Relaxed structures: amorphous Sb5Te65S30

A learned potential made each cell by melting and quenching, and DFT then relaxed it at 0 K.

A cell of the glass, with its volume free (S30Sb4Te64), relaxed in r2SCAN+rVV10:
98
Lattice="14.6881 0 0 0 14.6881 0 0 0 14.6881" pbc="T T T"
Sb 12.847 7.845 0
Te 11.854 0.568 0.051
Te 9.514 3.087 0.286
Te 8.672 8.844 0.538
Te 1.227 14.528 0.694
S 4.303 10.365 0.837
S 0.302 7.394 1.118
Te 5.579 14.625 1.317
Te 6.26 5.975 1.377
Te 3.29 1.534 1.68
Te 3.152 5.471 1.739
Te 0.923 3.688 1.967
S 10.209 5.929 2.041
S 12.055 9.083 2.006
S 0.296 11.131 1.969
S 9.067 14.033 2.063
S 12.038 5.046 2.194
Te 10.398 12.063 2.179
Te 13.235 1.08 2.436
Te 6.726 3.426 2.601
Te 8.42 10.171 3.026
Sb 14.155 9.015 3.272
S 5.527 13.203 3.253
Te 11.304 2.776 3.525
Te 1.698 12.254 3.607
Te 6.465 7.655 3.786
Te 4.137 9.101 3.854
Sb 7.569 14.381 4.095
Te 4.428 3.435 4.233
Te 9.13 5.306 4.231
Te 1.174 3.819 4.734
Te 13.203 6.104 4.738
Te 11.934 13.117 4.932
S 13.002 10.59 5.043
S 10.392 0.719 5.05
Te 2.461 7.289 5.314
S 8.299 12.386 5.38
Te 10.679 7.128 5.703
S 2.444 14.633 5.721
Te 0.402 1.315 5.782
Te 0.594 10.959 5.931
S 7.396 4.121 6.202
Te 4.338 5.567 6.249
Te 6.072 11.819 6.37
S 6.209 0.861 6.465
S 10.401 1.543 6.882
Te 7.892 8.337 6.859
S 14.382 6.512 6.962
Te 12.524 3.131 7.112
S 3.269 10.864 7.06
S 0.168 4.629 7.561
Te 10.055 10.012 7.639
Te 3.695 0.75 7.697
Te 11.494 12.887 7.672
S 8.091 3.844 8.056
Te 13.954 14.046 8.327
Te 7.436 0.514 8.417
Te 4.354 7.822 8.716
S 2.577 11.486 8.82
Te 6.762 12.344 8.968
Te 11.528 6.376 9.206
Te 0.274 10.515 9.234
S 6.619 4.303 9.34
Te 13.026 1.72 9.441
Te 6.993 7.526 9.412
S 2.004 0.584 9.71
Te 0.761 7.775 10.012
Te 5.6 1.984 10.213
Te 9.796 9.967 10.401
Te 3.144 4.117 10.562
Te 0.421 4.82 10.646
Te 12.435 8.58 10.598
Te 3.931 14.211 10.71
Te 3.848 9.834 10.845
S 11.472 4.742 10.992
Te 10.417 13.278 11.138
Te 9.913 1.375 11.289
S 9.482 4.687 11.637
Te 13.165 13.25 11.556
S 7.243 13.51 11.737
S 6.41 6.771 12.244
Te 2.008 11.645 12.379
Te 2.937 7.651 12.515
S 3.907 0.343 12.901
S 0.039 5.165 13.036
Te 0.919 1.395 13.082
Te 5.969 4.614 13.135
Te 7.116 11.794 13.342
Te 8.096 1.323 13.374
S 13.945 9.689 13.417
Te 13.423 3.042 13.571
Te 3.193 4.586 13.563
S 9.398 5.188 13.584
Te 9.878 10.934 13.822
Te 5.308 8.492 14.047
Te 4.128 12.433 14.172
Te 13.171 12.808 14.313
Sb 1.448 9.475 14.562

A cell of the glass, with its volume free (S30Sb6Te66), relaxed in r2SCAN+rVV10:
102
Lattice="15.0104 0 0 0 15.0104 0 0 0 15.0104" pbc="T T T"
Te 10.608 5.898 0.091
Te 9.477 9.545 0.11
Te 1.287 9.831 0.178
Sb 4.923 1.859 0.287
Te 8.458 14.677 0.327
Te 3.985 6.79 0.356
Te 1.271 0.585 0.486
Te 11.291 3.12 0.477
Te 6.647 7.451 0.497
S 0.885 12.128 0.957
S 3.492 14.907 1.034
Te 12.751 0.099 1.129
Te 14.166 4.191 1.52
S 6.845 0.682 1.722
Te 13.693 8.29 1.691
S 3.6 9.773 2.347
Te 1.071 6.164 2.39
Te 5.945 10.67 2.548
Te 3.404 4.578 2.639
Te 12.656 12.776 2.71
Te 11.654 6.742 2.785
S 0.072 12.288 2.813
Te 7.73 6.258 2.857
Te 10.087 9.252 2.874
Te 8.819 12.06 2.995
S 6.784 4.136 3.265
Te 8.837 2.475 3.475
Te 13.377 2.907 3.853
Te 5.695 13.156 3.946
Te 0.507 1.254 4.215
S 10.625 0.566 4.313
S 10.206 4 4.723
Te 3.133 9.664 4.752
Te 2.359 3.309 4.97
Te 7.159 8.585 5.035
Te 14.383 9.475 5.172
Te 3.275 13.39 5.175
Te 4.523 7.422 5.377
Te 11.636 10.801 5.491
Te 0.686 5.505 5.722
Te 9.039 12.186 5.782
S 7.105 0.61 5.999
Te 5.01 1.657 6.017
S 11.677 6.744 6.154
S 8.14 6.737 6.299
Te 10.694 0.704 6.664
Te 0.27 11.676 6.859
S 5.667 3.844 7.029
Te 9.761 3.316 7.101
Te 13.766 7.626 7.211
Te 6.928 10.424 7.241
Sb 9.992 7.973 7.408
S 3.827 12.767 7.43
Te 13.82 0.96 7.486
Te 2.659 10.288 7.894
Te 12.417 11.928 8.073
Te 7.522 14.361 8.202
Te 1.624 1.002 8.326
Te 0.758 4.368 8.297
S 13.255 4.395 8.252
S 1.3 8.151 8.342
Te 4.028 4.73 8.574
Te 5.109 8.581 8.644
S 10.095 12.368 8.765
S 9.797 6.187 9.169
Te 1.447 13.333 9.185
Te 5.574 0.545 9.571
S 9.496 2.239 9.752
S 12.718 3.766 10.049
S 8.091 6.939 10.017
Te 13.029 1.167 10.061
Te 7.306 2.857 10.246
Te 9.609 10.405 10.276
Sb 0.485 9.115 10.514
S 14.432 13.4 10.525
S 3.991 3.39 10.567
S 13.776 7.336 10.76
Te 5.601 9.414 11.245
Te 1.852 1.797 11.334
Sb 0.536 5.826 11.642
S 2.111 7.732 11.73
Te 11.906 10.717 11.744
Te 6.88 12.708 11.664
S 8.698 14.204 11.712
Te 3.62 11.363 11.886
Te 8.893 7.995 12.141
Te 10.184 5.182 12.289
Te 10.96 2.432 12.802
Te 7.236 4.923 12.792
Te 0.7 14.367 12.829
Sb 7.834 1.286 13.003
Te 4.092 5.193 12.989
S 5.415 0.765 13.156
S 14.624 9.798 13.429
Te 12.919 14.305 13.498
S 14.551 5.913 13.901
Sb 13.035 7.861 13.894
Te 2.29 3.01 14.047
S 4.274 11.276 14.155
Te 11.221 11.641 14.258
Te 6.678 12.087 14.389
S 7.527 3.448 14.582

A cell of the glass, with its volume free (S30Sb4Te64), relaxed in r2SCAN+rVV10:
98
Lattice="14.6584 0 0 0 14.6584 0 0 0 14.6584" pbc="T T T"
Te 2.63 8.518 0.2
S 11.546 10.644 0.382
Te 4.427 3.218 0.475
S 13.986 7.281 0.718
Te 8.933 9.366 0.73
Te 5.682 13.597 0.809
S 12.994 1.766 1.051
Te 1.797 1.774 1.353
Te 12.016 14.305 1.482
Te 1.637 6.178 1.671
Te 6.512 8.209 1.726
Te 8.131 5.424 2.035
Te 10.438 3.573 2.159
S 9.713 12.291 2.221
Te 3.754 9.846 2.378
S 14.329 9.803 2.655
Te 1.375 11.513 2.741
S 6.533 11.831 2.68
Te 9.179 1.078 2.765
Te 11.8 7.315 2.761
S 2.898 0.333 2.919
Te 12.06 10.991 2.875
Te 0.386 3.699 3.021
Te 4.177 5.494 3.016
S 8.196 12.633 3.544
Te 5.172 1.292 3.558
Te 13.384 13.809 3.964
S 7.677 2.287 4.182
S 11.018 4.067 4.427
S 9.903 7.182 4.382
Te 1.063 8.166 4.716
Te 13.501 6.407 4.78
Te 8.968 9.4 4.869
Te 4.148 3.377 4.966
Te 6.362 8.391 5.084
Te 4.415 12.402 5.227
S 13.333 1.204 5.297
Te 0.868 2.231 5.28
Te 3.083 6.592 5.703
Sb 9.474 3.006 6.172
Te 11.716 10.588 6.328
S 7.767 4.748 6.378
S 14.149 10.933 6.353
S 9.653 13.601 6.641
Te 7.489 0.116 6.954
Te 2.544 13.584 6.977
Te 6.333 11.865 7.094
S 11.122 0.087 7.409
Sb 9.382 6.212 7.542
S 10.927 4.361 7.849
Te 5.944 9.022 7.777
Te 2.847 9.325 7.778
Te 0.578 5.801 8.012
Te 4.246 0.718 8.236
Te 12.229 8.302 8.282
Te 2.066 3.58 8.613
Te 14.647 9.99 8.578
Te 13.863 2.164 8.733
Te 4.662 5.026 8.806
S 0.304 0.018 9.392
S 8.518 12.013 9.392
Te 2.705 11.551 9.58
S 7.146 2.429 9.66
S 8.192 6.24 9.728
Te 7.84 14.571 9.846
Te 11.976 11.896 9.971
Te 11.162 14.585 10.002
Sb 8.702 8.616 10.06
Te 13.568 6.429 10.261
Te 3.135 6.963 10.505
Te 5.196 13.631 10.458
S 13.692 3.201 10.788
Te 1.984 0.601 11.026
Te 5.3 3.438 11.081
S 6.493 8.923 11.115
S 8.822 11.569 11.347
Te 9.439 3.047 11.396
Te 0.624 8.36 11.378
S 2.972 10.299 11.766
S 10.409 8.316 11.868
Te 13.783 12.207 12.081
Te 6.585 11.132 12.294
Te 3.063 5.163 12.611
Te 8.389 0.912 12.957
S 0.798 0.594 13.084
Sb 12.808 2.026 13.148
Te 10.798 14.186 13.112
Te 4.82 1.089 13.317
S 10.844 3.563 13.386
Te 13.381 9.923 13.625
Te 3.405 12.021 13.557
Te 9.611 7.175 13.814
S 14.485 3.946 13.883
Te 12.832 5.701 13.962
S 7.549 13.022 14.149
Te 7.011 4.463 14.325
Te 5.046 6.844 14.269
Te 1.134 13.123 14.623

A cell of the glass, with its volume free (S30Sb6Te66), relaxed in r2SCAN+rVV10:
102
Lattice="14.9107 0 0 0 14.9107 0 0 0 14.9107" pbc="T T T"
S 9.219 5.935 0.011
Te 3.641 9.689 0.027
S 3.939 12.066 0.123
Te 8.027 12.273 0.245
Sb 11.478 10.266 0.256
S 11.689 13.776 0.637
Te 2.328 5.834 0.774
S 0.216 12.758 1.134
Te 5.773 5.794 1.395
S 13.287 9.081 1.398
Te 13.28 5.955 1.533
Te 1.639 14.651 1.525
Te 8.501 14.684 1.848
Te 8.217 4.51 1.937
S 11.69 12.154 1.88
Te 4.337 2.21 2.053
Te 7.019 9.17 2.191
Te 5.06 12.356 2.247
Te 1.552 9.926 2.31
S 8.541 11.056 2.394
Te 13.97 3.52 2.641
Te 11.496 2.279 2.71
Te 10.508 6.953 2.977
S 2.271 7.891 3.346
Te 12.202 9.175 3.613
Te 2.706 12.019 3.729
Te 2.971 3.819 3.785
S 8.342 7.879 3.765
Te 0.588 0.628 4.117
Te 5.888 0.906 4.134
Te 13.123 14.267 4.056
S 14.154 12.074 4.618
Te 5.031 5.534 4.657
Te 7.104 3.713 4.865
Te 4.806 9.348 4.851
S 9.14 13.356 5.019
S 9.393 1.665 5.122
S 5.905 11.449 5.326
Te 3.878 14.829 5.604
Sb 8.681 11.036 5.677
Sb 1.038 8.262 5.767
S 1.855 5.931 6.011
S 11.281 10.511 6.184
Te 10.411 3.494 6.335
S 13.136 6.321 6.302
Sb 14.778 4.479 6.376
Te 8.099 0.125 6.613
S 14.386 11.919 6.632
Te 7.241 7.963 6.733
S 3.202 9.153 6.737
Te 9.884 6.891 6.83
Te 12.555 1.919 7.258
Te 1.63 12.958 7.318
Te 1.007 0.706 7.956
Te 4.881 11.604 7.975
Te 3.901 1.768 8.229
Te 6.823 2.604 8.239
Te 11.211 9.295 8.249
S 8.445 11.554 8.171
S 6.934 12.919 8.3
S 0.499 8.398 8.376
Te 12.162 13.671 8.366
Sb 13.567 6.906 8.716
S 0.123 4.726 8.833
Te 3.793 5.804 9
Te 9.913 5.495 9.306
Te 6.844 8.529 9.439
Te 10.161 0.082 9.839
Te 13.188 2.923 9.884
Te 12.393 11.443 10.001
Te 6.308 5.9 10.079
S 4.024 11.936 10.343
Te 3.29 3.49 10.431
Te 0.592 10.483 10.686
Te 7.418 2.014 10.938
Te 2.987 8.958 10.905
Te 1.057 14.124 10.973
Te 10.3 7.677 11.083
S 11.546 1.4 11.316
Te 9.678 10.819 11.662
S 1.888 6.934 11.812
Te 5.451 14.854 11.845
Te 5.864 11.923 11.863
Te 9.708 3.698 12.038
Te 12.73 7.406 12.443
S 1.16 12.088 12.448
Te 14.336 3.858 12.635
Te 5.533 9.042 12.675
Te 9.422 13.424 12.655
Te 2.245 0.89 12.764
S 8.328 5.529 13.147
Te 5.495 4.79 13.648
S 13.071 11.128 13.552
Te 8.21 9.523 13.726
Te 0.758 7.455 13.841
Te 12.033 4.857 13.903
S 5.946 0.266 14.134
Sb 13.696 13.433 14.104
S 3.153 4.135 14.205
Te 8.399 1.285 14.449
Te 0.303 1.774 14.645
Te 11.402 1.961 14.877

A cell of the glass, with its volume free (S30Sb4Te64), relaxed in r2SCAN+rVV10:
98
Lattice="14.6931 0 0 0 14.6931 0 0 0 14.6931" pbc="T T T"
S 4.971 2.808 0.253
Te 3.505 13.203 0.271
Te 11.62 6.027 0.767
Te 9.569 1.18 0.973
S 8.262 4.138 1.098
Te 2.789 9.41 1.119
S 7.361 0.198 1.248
Te 14.473 8.808 1.207
Te 5.486 10.941 1.277
S 12.141 10.156 1.47
S 5.432 7.143 1.865
S 6.69 8.718 1.935
Te 10.907 13.676 1.989
Te 9.319 6.17 2.247
Te 1.395 12.319 2.262
Sb 6.084 2.13 2.406
Te 12.745 2.171 2.406
Sb 2.392 2.046 2.558
Te 13.355 4.881 2.66
S 0.591 14.47 2.74
S 4.275 0.443 2.882
S 4.044 3.978 3.189
S 9.351 10.535 3.205
Te 3.371 7.693 3.297
Te 10.64 8.474 4.02
S 0.682 8.403 4.09
S 2.857 11.851 4.11
Te 9.932 14.317 4.506
Te 5.657 9.519 4.74
S 13.204 11.496 4.734
S 1.537 2.353 4.876
Te 7.889 11.48 4.85
Te 11.537 1.882 5.069
Te 11.943 5.708 5.187
Te 9.338 3.911 5.352
S 7.647 6.069 5.488
Sb 3.727 3.204 5.6
Te 13.835 13.685 5.597
Te 7.192 2.137 5.703
Te 0.286 5.85 5.863
Te 14.29 9.587 5.854
Te 2.356 13.671 5.901
Te 5.273 13.693 6.001
Te 8.867 8.021 6.241
Te 3.094 5.864 6.577
Te 10.403 10.916 7.091
S 14.51 3.915 7.271
Te 4.72 9.413 7.28
Te 2.044 10.982 7.503
Te 11.103 6.713 7.806
S 12.889 13.759 7.791
Te 9.923 0.133 7.921
Te 1.527 0.684 8.426
S 3.309 2.284 8.421
Te 6.537 7.179 8.403
Te 7.51 1.599 8.452
Te 5.743 14.022 8.642
Te 12.32 9.89 8.801
S 1.268 8.919 8.912
Te 13.526 5.229 9.115
Te 8.519 11.445 9.086
Te 8.676 5.201 9.263
S 3.596 11.87 9.274
Te 3.138 4.936 9.413
Te 14.109 11.974 9.443
Te 11.818 3.116 9.765
Te 10.632 0 10.607
S 0.541 9.886 10.566
S 6.72 4.498 10.71
Te 9.079 9.234 10.66
Te 2.297 13.428 10.679
Te 6.333 8.49 10.828
Te 3.112 7.556 10.895
Te 13.888 1.486 11.325
Te 3.947 1.608 11.293
Te 12.039 7.14 11.386
Te 8.084 0.219 11.798
S 3.938 3.979 11.882
Te 10.271 5.06 11.904
Te 6.572 12.555 11.92
S 7.595 3.511 12.27
Te 10.654 11.51 12.57
Te 14.449 6.459 12.872
S 4.066 6.856 13.024
Te 2.602 11.383 13.006
S 12.86 2.993 13.122
S 8.878 6.697 13.13
Te 0.705 0.092 13.329
Te 1.809 3.602 13.299
Te 14.243 12.297 13.428
S 14.367 8.836 13.511
Te 5.43 0.793 13.618
S 11.888 13.2 13.791
Sb 7.015 5.249 14.001
Te 7.71 11.319 14.141
Te 2.284 6.133 14.538
Te 10.787 9.344 14.463
S 14.147 3.061 14.651

A cell of the glass, with its volume free (S30Sb6Te66), relaxed in r2SCAN+rVV10:
102
Lattice="14.9548 0 0 0 14.9548 0 0 0 14.9548" pbc="T T T"
S 6.078 6.903 0.103
Te 8.17 0.491 0.315
S 1.255 14.905 0.401
Sb 3.604 0.688 0.533
Te 3.624 8.269 0.664
Te 12.052 5.257 0.878
S 2.797 5.44 1.032
Te 1.372 12.441 1.034
Te 8.383 3.299 1.085
Te 14.823 5.464 1.225
Te 0.981 9.249 1.254
Te 12.213 11.196 1.271
Te 11.636 2.472 1.391
Te 7.823 6.521 1.753
S 10.04 14.622 1.986
Te 9.603 10.885 2.334
S 3.945 14.24 2.507
Te 2.158 2.98 2.727
Te 13.002 13.751 2.796
Te 4.934 3.031 3.064
Te 6.437 14.375 3.176
S 8.011 2.839 3.403
Te 5.115 5.768 3.454
Te 13.358 2.093 3.557
Te 11.067 8.041 3.663
S 6.746 8.906 4.053
Te 13.372 9.803 4.07
Te 0.178 12.545 4.09
Te 14.261 4.759 4.215
Te 9.903 4.479 4.267
S 6.124 10.834 4.28
Te 9.33 14.677 4.258
S 2.392 8.591 4.363
Te 2.101 0.888 4.631
S 2.572 10.534 4.927
Te 9.854 11.945 4.866
Te 12.133 6.129 5.441
S 5.783 14.355 5.547
S 5.833 5.64 5.736
Te 8.607 8.505 5.683
S 0.305 1.675 6.043
Te 0.999 7.437 6.118
S 6.848 1.055 6.24
Te 4.611 10.887 6.212
S 14.253 9.129 6.263
Sb 4.683 3.436 6.472
Te 8.634 4.392 6.733
Te 13.842 12.615 6.657
S 2.634 4.718 6.809
S 11.709 0.838 7.12
S 12.379 2.706 7.409
S 10.862 8.26 7.609
Te 8.033 11.455 7.791
S 14.372 5.66 7.912
S 3.174 1.4 7.981
Sb 1.259 3.012 7.964
Te 6.678 8.526 7.986
S 9.108 13.719 7.994
Te 1.109 13.29 8.119
Te 7.468 0.453 8.508
Te 10.747 4.146 8.514
S 6.055 3.825 8.658
Te 11.074 10.213 8.761
Te 2.482 10.549 9.041
Te 12.071 14.452 9.216
Te 3.05 7.744 9.359
Te 14.638 0.143 9.824
Te 8.389 7.239 9.796
Te 4.974 5.338 10.177
Te 14.771 5.995 10.174
Te 13.595 9.665 10.19
Te 6.511 11.412 10.206
S 3.532 13.836 10.239
Sb 3.995 1.439 10.347
S 3.013 4.083 10.561
S 14.264 3.698 10.836
Te 12.37 7.326 11.12
Te 9.527 9.275 11.177
Te 8.61 2.29 11.379
Te 7.582 13.344 11.739
Te 12.084 12.159 11.802
S 11.434 4.626 11.903
Te 3.476 10.838 11.851
S 2.126 1.503 11.959
Te 3.253 7.996 12.175
Sb 2.325 14.006 12.367
Te 9.168 4.785 12.824
Te 6.428 1.596 12.92
Te 10.911 14.454 13.008
Sb 13.478 3.849 13.216
S 0.096 5.717 13.621
Te 3.021 4.766 13.686
Te 14.783 9.419 13.734
Te 14.348 12.369 13.766
S 4.393 13.989 13.772
Te 5.887 4.309 13.989
Te 6.958 9.748 14.227
Te 8.493 12.019 14.161
Te 9.367 7.552 14.445
Te 13.097 0.121 14.543
Te 12.061 8.583 14.617
Te 4.434 10.919 14.826
